Relaxed structures: Rh(111) on MgGa2O4(001) (spinel structure)

The metal film is strained to fit the substrate, and the learned potential PET-MAD placed it. DFT then relaxed the substrate's upper half and the film's two nearest planes, with the rest of the film rigid.

The substrate's slab alone (32 Ga, 16 Mg and 64 O atoms), relaxed in r2SCAN+rVV10:
112
Lattice="0 11.7663 0 -11.7663 0 0 0 0 26.4574" pbc="T T F"
O -11.763 2.979 5.5
O -5.889 3.209 5.522
O -11.762 5.614 5.52
O -5.889 5.844 5.5
O -5.88 8.862 5.5
O -0.006 9.092 5.522
O -5.879 11.498 5.52
O -0.006 11.727 5.5
O -8.944 3.097 5.731
O -2.819 3.093 5.712
O -8.707 5.731 5.735
O -3.066 5.73 5.709
O -8.702 8.976 5.712
O -3.061 8.98 5.731
O -8.949 11.613 5.709
O -2.824 11.614 5.735
Mg -10.326 1.476 5.753
Mg -1.439 1.466 5.757
Ga -10.344 4.412 5.784
Ga -7.309 4.41 5.784
Ga -4.476 4.422 5.764
Ga -1.409 4.402 5.764
Mg -7.322 7.349 5.757
Mg -4.443 7.359 5.753
Ga -10.36 10.305 5.764
Ga -7.293 10.286 5.764
Ga -4.461 10.296 5.784
Ga -1.426 10.294 5.784
Mg -5.885 1.47 6.497
Mg -0.002 7.354 6.497
O -10.145 4.428 7.715
O -7.505 4.395 7.716
O -4.273 4.397 7.688
O -1.611 4.428 7.688
O -10.156 10.281 7.688
O -7.494 10.312 7.688
O -4.262 10.312 7.715
O -1.622 10.278 7.716
O -10.082 1.464 7.779
O -7.441 1.465 7.798
O -4.327 1.477 7.799
O -1.686 1.478 7.781
Ga -8.793 2.945 7.816
Ga -2.978 2.952 7.774
Ga -8.858 5.879 7.814
Ga -2.906 5.873 7.773
O -4.199 7.348 7.779
O -1.558 7.348 7.798
O -10.211 7.36 7.799
O -7.569 7.361 7.781
Ga -8.861 8.835 7.774
Ga -2.91 8.829 7.816
Ga -8.789 11.757 7.773
Ga -2.975 11.763 7.814
Mg -5.883 4.412 8.787
Mg 0 4.412 8.787
Mg -5.883 10.296 8.787
Mg 0 10.296 8.787
O -8.819 0.087 9.774
O -2.948 0.216 9.793
Ga -10.3 1.438 9.757
Ga -7.344 1.435 9.798
Ga -4.423 1.507 9.798
Ga -1.467 1.504 9.755
O -8.819 2.727 9.794
O -2.948 2.856 9.774
O -2.935 5.97 9.774
O -8.831 6.099 9.793
Ga -4.417 7.321 9.757
Ga -1.461 7.318 9.798
Ga -10.306 7.39 9.798
Ga -7.35 7.388 9.755
O -2.936 8.61 9.794
O -8.831 8.739 9.774
O -5.9 0.14 9.886
O -11.751 0.151 9.858
O -5.868 2.801 9.886
O -0.016 2.79 9.859
O -5.868 6.034 9.858
O -0.016 6.023 9.886
O -11.751 8.685 9.886
O -5.9 8.673 9.859
Mg -2.942 4.413 11.073
Mg -8.825 10.296 11.073
O -1.318 1.354 11.842
O -10.449 1.589 11.843
Mg -8.83 2.972 11.819
Ga -5.892 3.004 11.81
Ga -0.002 2.989 11.79
Ga -11.757 5.821 11.811
Ga -5.882 5.837 11.79
Mg -8.82 5.853 11.819
O -7.201 7.237 11.842
O -4.566 7.472 11.843
Ga -5.885 8.872 11.79
Mg -2.947 8.855 11.819
Ga -0.009 8.887 11.81
Ga -11.765 11.72 11.79
Ga -5.874 11.705 11.811
Mg -2.937 11.736 11.819
O -4.565 1.347 11.864
O -7.202 1.595 11.863
O -10.448 7.231 11.864
O -1.319 7.479 11.863
O -10.335 4.408 12.072
O -7.316 4.418 12.072
O -4.68 4.418 12.05
O -1.205 4.409 12.05
O -10.563 10.301 12.05
O -7.088 10.292 12.05
O -4.452 10.291 12.072
O -1.433 10.301 12.072

The strained film alone (92 Rh atoms), relaxed in r2SCAN+rVV10:
92
Lattice="0 11.7663 0 -11.7663 0 0 0 0 26.4574" pbc="T T F"
Rh -2.59 0.277 14.326
Rh -0.032 0.788 14.326
Rh -9.24 1.3 14.326
Rh -6.682 1.811 14.326
Rh -4.124 2.323 14.326
Rh -1.566 2.835 14.326
Rh -10.775 3.346 14.326
Rh -8.217 3.858 14.326
Rh -5.659 4.369 14.326
Rh -3.101 4.881 14.326
Rh -0.543 5.393 14.326
Rh -9.752 5.904 14.326
Rh -7.194 6.416 14.326
Rh -4.636 6.927 14.326
Rh -2.078 7.439 14.326
Rh -11.286 7.95 14.326
Rh -8.729 8.462 14.326
Rh -6.171 8.974 14.326
Rh -3.613 9.485 14.326
Rh -1.055 9.997 14.326
Rh -10.263 10.508 14.326
Rh -7.705 11.02 14.326
Rh -5.147 11.531 14.326
Rh -10.375 0.266 16.508
Rh -7.817 0.777 16.508
Rh -5.259 1.289 16.508
Rh -2.701 1.8 16.508
Rh -0.143 2.312 16.508
Rh -9.352 2.824 16.508
Rh -6.794 3.335 16.508
Rh -4.236 3.847 16.508
Rh -1.678 4.358 16.508
Rh -10.887 4.87 16.508
Rh -8.329 5.382 16.508
Rh -5.771 5.893 16.508
Rh -3.213 6.405 16.508
Rh -0.655 6.916 16.508
Rh -9.863 7.428 16.508
Rh -7.305 7.939 16.508
Rh -4.748 8.451 16.508
Rh -2.19 8.963 16.508
Rh -11.398 9.474 16.508
Rh -8.84 9.986 16.508
Rh -6.282 10.497 16.508
Rh -3.724 11.009 16.508
Rh -1.167 11.521 16.508
Rh -6.398 0.258 18.679
Rh -3.84 0.769 18.679
Rh -1.282 1.281 18.679
Rh -10.491 1.792 18.679
Rh -7.933 2.304 18.679
Rh -5.375 2.815 18.679
Rh -2.817 3.327 18.679
Rh -0.259 3.839 18.679
Rh -9.468 4.35 18.679
Rh -6.91 4.862 18.679
Rh -4.352 5.373 18.679
Rh -1.794 5.885 18.679
Rh -11.002 6.397 18.679
Rh -8.444 6.908 18.679
Rh -5.887 7.42 18.679
Rh -3.329 7.931 18.679
Rh -0.771 8.443 18.679
Rh -9.979 8.954 18.679
Rh -7.421 9.466 18.679
Rh -4.863 9.977 18.679
Rh -2.306 10.489 18.679
Rh -11.514 11.001 18.679
Rh -8.956 11.512 18.679
Rh -2.476 0.258 20.867
Rh -11.684 0.769 20.867
Rh -9.127 1.281 20.867
Rh -6.569 1.792 20.867
Rh -4.011 2.304 20.867
Rh -1.453 2.815 20.867
Rh -10.661 3.327 20.867
Rh -8.103 3.839 20.867
Rh -5.546 4.35 20.867
Rh -2.988 4.862 20.867
Rh -0.43 5.373 20.867
Rh -9.638 5.885 20.867
Rh -7.08 6.397 20.867
Rh -4.522 6.908 20.867
Rh -1.964 7.42 20.867
Rh -11.173 7.931 20.867
Rh -8.615 8.443 20.867
Rh -6.057 8.954 20.867
Rh -3.499 9.466 20.867
Rh -0.941 9.978 20.867
Rh -10.15 10.489 20.867
Rh -7.592 11.001 20.867
Rh -5.034 11.512 20.867
